Relaxed crystal structures

Hf20Si12B (P2/m), relaxed in r2SCAN:
{"group": "P2/m", "cell": {"a": 5.517, "b": 13.617, "c": 7.868, "beta": 90.03}, "sites": [["Hf", "2i", 0, 0.3336, 0], ["Hf", "2j", 0.5, 0.3337, 0], ["Hf", "2k", 0, 0.1669, 0.5], ["Hf", "2l", 0.5, 0.1672, 0.5], ["Hf", "2m", 0.2462, 0, 0.2466], ["Hf", "2n", 0.2495, 0.5, 0.7529], ["Hf", "4o", 0.2449, 0.1239, 0.8757], ["Hf", "4o", 0.2512, 0.3749, 0.3754], ["Si", "2m", 0.2479, 0, 0.6028], ["Si", "2n", 0.2504, 0.5, 0.1099], ["Si", "4o", 0.2481, 0.198, 0.1977], ["Si", "4o", 0.2487, 0.3043, 0.6961], ["B", "1a", 0, 0, 0]]}

Hf2AlSi2 (Immm), relaxed in r2SCAN:
{"group": "Immm", "cell": {"a": 3.844, "b": 5.566, "c": 7.751}, "sites": [["Hf", "4i", 0, 0, 0.2915], ["Al", "2b", 0, 0.5, 0.5], ["Si", "4g", 0, 0.2867, 0]]}

Hf2AlSi2 (P4/mbm), relaxed in r2SCAN:
{"group": "P4/mbm", "cell": {"a": 6.608, "c": 3.804}, "sites": [["Hf", "4h", 0.3267, 0.8267, 0.5], ["Al", "2a", 0, 0, 0], ["Si", "4g", 0.1277, 0.6277, 0]]}

Hf2AlSi2 (Pbam), relaxed in r2SCAN:
{"group": "Pbam", "cell": {"a": 6.381, "b": 6.873, "c": 3.805}, "sites": [["Hf", "4h", 0.3014, 0.8508, 0.5], ["Al", "2a", 0, 0, 0], ["Si", "4g", 0.1153, 0.6367, 0]]}

Hf3CuSi3 (C2/m), relaxed in r2SCAN:
{"group": "C2/m", "cell": {"a": 9.855, "b": 3.778, "c": 12.872, "beta": 109.85}, "sites": [["Hf", "4i", 0.0146, 0, 0.3762], ["Hf", "4i", 0.1109, 0, 0.9228], ["Hf", "4i", 0.2479, 0, 0.2268], ["Cu", "4i", 0.268, 0, 0.6081], ["Si", "4i", 0.3677, 0, 0.4558], ["Si", "4i", 0.3862, 0, 0.9237], ["Si", "4i", 0.4717, 0, 0.7704]]}

Hf3Cu4Si2 (P-62m), relaxed in r2SCAN:
{"group": "P-62m", "cell": {"a": 6.264, "c": 3.958}, "sites": [["Hf", "3f", 0.4129, 0, 0], ["Cu", "1a", 0, 0, 0], ["Cu", "3g", 0.7533, 0, 0.5], ["Si", "2d", "1/3", "2/3", 0.5]]}
